Relaxed structures from a DFT study of SiMe3(NMe2) adsorbed on Si(100)-(2×1), with one F on each dimer atom

They can include metastable forms and reference structures, such as a clean host or a free molecule. Learned potentials proposed many of the starting structures, and made any amorphous part.

A slab (C5F8H31NSi57), relaxed in r2SCAN+rVV10 with the first 32 atoms held:
102
Lattice="10.8715 0 0 0 10.8715 0 0 0 31" pbc="T T F"
H 0.805 0.805 5.004
H 6.24 0.804 5
H 1.912 1.912 5.004
H 7.35 1.914 5
H 3.523 3.523 5.004
H 8.957 3.522 5
H 4.63 4.63 5.004
H 10.068 4.632 5
H 0.804 6.24 5
H 6.241 6.241 5.004
H 7.348 7.348 5.004
H 1.914 7.35 5
H 3.522 8.957 5
H 8.959 8.959 5.004
H 4.632 10.068 5
H 10.066 10.066 5.004
Si 0 0 5.927
Si 5.436 0 5.927
Si 2.718 2.718 5.927
Si 8.154 2.718 5.927
Si 0 5.436 5.927
Si 5.436 5.436 5.927
Si 2.718 8.154 5.927
Si 8.154 8.154 5.927
Si 4.077 1.359 7.286
Si 9.513 1.359 7.286
Si 1.359 4.077 7.286
Si 6.795 4.077 7.286
Si 4.077 6.795 7.286
Si 9.513 6.795 7.286
Si 1.359 9.513 7.286
Si 6.795 9.513 7.286
Si 8.133 0.022 8.635
Si 5.45 2.705 8.641
Si 10.856 2.739 8.637
Si 8.165 5.423 8.65
Si 2.703 5.454 8.646
Si 0.032 8.126 8.641
Si 5.413 8.173 8.644
Si 2.736 10.848 8.647
Si 1.363 1.368 9.93
Si 4.077 4.079 9.944
Si 6.765 6.783 9.948
Si 9.516 9.508 9.907
Si 6.79 1.363 10.054
Si 9.53 4.09 10.058
Si 1.382 6.802 10.078
Si 4.063 9.494 10.076
Si 8.152 8.158 11.228
Si 10.87 10.866 11.234
Si 2.71 2.729 11.272
Si 5.401 5.438 11.308
Si 5.415 0.008 11.433
Si 8.165 2.728 11.421
Si 0.029 5.438 11.462
Si 2.756 8.109 11.511
Si 9.556 1.306 12.682
Si 4.034 1.434 12.721
Si 6.782 4.138 12.705
Si 9.476 6.874 12.698
Si 6.829 9.459 12.676
Si 1.312 9.577 12.706
Si 1.433 4.035 12.763
Si 4.072 6.619 12.871
Si 2.216 0.516 13.911
Si 0.481 2.199 13.896
Si 5.017 3.211 13.921
Si 7.681 5.954 13.892
Si 5.952 7.642 13.871
Si 10.322 8.726 13.881
Si 8.606 10.403 13.873
Si 3.132 4.74 14.285
H 2.179 7.59 14.51
H 0.455 5.924 14.928
F 5.539 2.633 15.337
F 2.577 0.083 15.423
F 0.025 2.525 15.411
F 2.774 3.497 15.405
F 8.082 5.593 15.415
F 5.698 8.091 15.414
F 10.606 8.4 15.442
F 8.237 10.774 15.393
C 2.554 7.359 15.508
H 3.594 7.664 15.585
N 2.414 5.901 15.755
C 0.945 5.61 15.852
H 0.781 4.551 16.014
H 1.96 7.92 16.225
H 5.455 6.078 16.574
H 5.246 4.314 16.702
H 0.509 6.19 16.668
C 5.005 5.274 17.158
Si 3.191 5.519 17.428
H 2.472 3.148 17.693
H 5.493 5.295 18.137
H 3.472 7.902 18.148
C 2.359 4.077 18.246
H 1.296 4.253 18.421
C 2.902 7.034 18.479
H 1.851 7.319 18.549
H 2.829 3.953 19.227
H 3.235 6.789 19.492

A slab (C5F8H31NSi57), relaxed in r2SCAN+rVV10 with the first 32 atoms held:
102
Lattice="10.8715 0 0 0 10.8715 0 0 0 31" pbc="T T F"
H 0.805 0.805 5.004
H 6.24 0.804 5
H 1.912 1.912 5.004
H 7.35 1.914 5
H 3.523 3.523 5.004
H 8.957 3.522 5
H 4.63 4.63 5.004
H 10.068 4.632 5
H 0.804 6.24 5
H 6.241 6.241 5.004
H 7.348 7.348 5.004
H 1.914 7.35 5
H 3.522 8.957 5
H 8.959 8.959 5.004
H 4.632 10.068 5
H 10.066 10.066 5.004
Si 0 0 5.927
Si 5.436 0 5.927
Si 2.718 2.718 5.927
Si 8.154 2.718 5.927
Si 0 5.436 5.927
Si 5.436 5.436 5.927
Si 2.718 8.154 5.927
Si 8.154 8.154 5.927
Si 4.077 1.359 7.286
Si 9.513 1.359 7.286
Si 1.359 4.077 7.286
Si 6.795 4.077 7.286
Si 4.077 6.795 7.286
Si 9.513 6.795 7.286
Si 1.359 9.513 7.286
Si 6.795 9.513 7.286
Si 8.134 0.021 8.643
Si 5.455 2.699 8.644
Si 10.851 2.738 8.642
Si 8.174 5.416 8.642
Si 2.7 5.455 8.644
Si 0.022 8.133 8.643
Si 5.417 8.173 8.642
Si 2.739 10.85 8.642
Si 1.357 1.357 9.926
Si 4.077 4.077 9.935
Si 6.796 6.795 9.929
Si 9.513 9.512 9.926
Si 6.793 1.36 10.07
Si 9.514 4.077 10.069
Si 1.362 6.793 10.071
Si 4.077 9.51 10.069
Si 2.712 2.714 11.253
Si 5.439 5.439 11.26
Si 8.155 8.156 11.253
Si 0.001 10.869 11.253
Si 8.153 2.72 11.461
Si 0.003 5.433 11.461
Si 2.723 8.15 11.466
Si 5.434 10.87 11.46
Si 9.57 1.301 12.72
Si 4.014 1.412 12.721
Si 1.416 4.014 12.729
Si 6.741 4.139 12.731
Si 4.141 6.735 12.738
Si 9.459 6.853 12.719
Si 6.851 9.455 12.725
Si 1.305 9.57 12.726
Si 2.213 0.501 13.937
Si 0.495 2.213 13.934
Si 4.939 3.21 13.922
Si 3.221 4.928 13.933
Si 7.66 5.943 13.934
Si 5.944 7.655 13.942
Si 10.369 8.658 13.924
Si 8.658 10.37 13.924
F 2.612 0.082 15.432
F 0.054 2.605 15.424
F 5.379 2.724 15.389
F 2.76 5.36 15.407
F 8.115 5.548 15.421
F 5.555 8.101 15.433
F 10.756 8.267 15.431
F 8.27 10.759 15.431
H 5.341 5.415 16.092
H 3.088 2.733 16.421
C 5.681 5.277 17.148
H 6.314 4.392 17.169
H 1.818 3.626 17.268
H 3.414 6.747 17.279
C 2.654 2.937 17.404
H 6.298 6.152 17.378
H 2.251 1.991 17.777
H 5.795 2.161 17.788
N 4.588 5.165 18.069
C 3.854 6.405 18.225
Si 3.937 3.634 18.582
H 4.519 7.2 18.584
C 5.346 2.421 18.748
H 3.048 6.288 18.948
H 4.974 1.493 19.19
H 6.132 2.807 19.401
C 3.109 3.883 20.24
H 2.193 4.473 20.17
H 2.832 2.911 20.656
H 3.776 4.373 20.952

A slab (C5F8H31NSi57), relaxed in r2SCAN+rVV10 with the first 32 atoms held:
102
Lattice="10.8715 0 0 0 10.8715 0 0 0 31" pbc="T T F"
H 0.805 0.805 5.004
H 6.24 0.804 5
H 1.912 1.912 5.004
H 7.35 1.914 5
H 3.523 3.523 5.004
H 8.957 3.522 5
H 4.63 4.63 5.004
H 10.068 4.632 5
H 0.804 6.24 5
H 6.241 6.241 5.004
H 7.348 7.348 5.004
H 1.914 7.35 5
H 3.522 8.957 5
H 8.959 8.959 5.004
H 4.632 10.068 5
H 10.066 10.066 5.004
Si 0 0 5.927
Si 5.436 0 5.927
Si 2.718 2.718 5.927
Si 8.154 2.718 5.927
Si 0 5.436 5.927
Si 5.436 5.436 5.927
Si 2.718 8.154 5.927
Si 8.154 8.154 5.927
Si 4.077 1.359 7.286
Si 9.513 1.359 7.286
Si 1.359 4.077 7.286
Si 6.795 4.077 7.286
Si 4.077 6.795 7.286
Si 9.513 6.795 7.286
Si 1.359 9.513 7.286
Si 6.795 9.513 7.286
Si 8.134 0.02 8.644
Si 5.46 2.698 8.64
Si 10.851 2.737 8.644
Si 8.173 5.414 8.642
Si 2.699 5.458 8.643
Si 0.02 8.137 8.642
Si 5.416 8.173 8.645
Si 2.735 10.851 8.642
Si 1.355 1.356 9.932
Si 4.086 4.08 9.923
Si 6.794 6.789 9.93
Si 9.512 9.512 9.933
Si 6.795 1.36 10.07
Si 9.511 4.076 10.069
Si 1.36 6.802 10.068
Si 4.072 9.513 10.069
Si 2.732 2.714 11.237
Si 10.864 0.003 11.267
Si 5.435 5.436 11.264
Si 8.157 8.143 11.252
Si 5.43 0.001 11.456
Si 8.154 2.717 11.467
Si -0.001 5.442 11.451
Si 2.713 8.161 11.469
Si 9.562 1.303 12.745
Si 4.017 1.417 12.726
Si 1.431 4.024 12.685
Si 6.739 4.131 12.736
Si 4.13 6.741 12.734
Si 9.46 6.849 12.733
Si 6.845 9.448 12.705
Si 1.296 9.578 12.74
Si 2.212 0.514 13.942
Si 0.508 2.244 13.906
Si 4.928 3.221 13.931
Si 3.214 4.928 13.921
Si 7.653 5.938 13.934
Si 5.942 7.652 13.926
Si 10.361 8.663 13.938
Si 8.636 10.357 13.921
F 0.091 2.811 15.348
F 2.67 0.086 15.419
F 5.299 2.833 15.443
F 2.8 5.3 15.426
F 8.042 5.556 15.444
F 5.562 8.05 15.433
F 10.736 8.276 15.45
F 8.161 10.694 15.416
H 0.006 0.397 16.136
H 8.605 2.582 16.198
H 1.925 2.146 16.964
C 10.748 0.283 17.241
C 8.321 2.469 17.246
H 0.084 4.557 17.308
H 7.806 1.513 17.353
H 9.721 10.83 17.402
H 7.597 3.255 17.475
H 0.55 10.344 17.54
N 0.164 1.491 17.957
C 1.564 1.843 17.962
H 2.176 0.991 18.279
C 10.491 4.369 18.278
Si 9.791 2.64 18.39
H 9.683 5.094 18.404
H 1.755 2.672 18.643
H 0.361 4.574 19.053
C 9.215 2.322 20.141
H 8.808 1.313 20.244
H 8.434 3.028 20.436
H 10.04 2.419 20.851
